Relaxed surfaces of Y4Se3Pt (Cmcm)

Miller indices refer to the conventional cell with roughly a = 3.9 Å, b = 45.4 Å, c = 4.2 Å. A slab's termination, or an adsorbate's site, needn't be the most stable one. Unless it was free, the lattice is the bulk crystal's, which may come from another functional.

A (010) slab (2 Pt, 6 Se and 8 Y atoms), relaxed in r2SCAN+rVV10:
16
Lattice="3.9546 0 0 0 4.1364 0 0 0 35.4231" pbc="T T F"
Se 0 1.034 7.432
Y 1.977 3.102 7.969
Y 0 1.034 10.388
Se 1.977 3.102 10.781
Se 0 1.034 13.333
Y 1.977 3.102 13.743
Y 0 1.034 16.283
Pt 1.977 3.102 16.625
Pt 1.977 1.034 18.798
Y 0 3.102 19.14
Y 1.977 1.034 21.68
Se 0 3.102 22.09
Se 1.977 1.034 24.642
Y 0 3.102 25.036
Y 1.977 1.034 27.454
Se 0 3.102 27.991
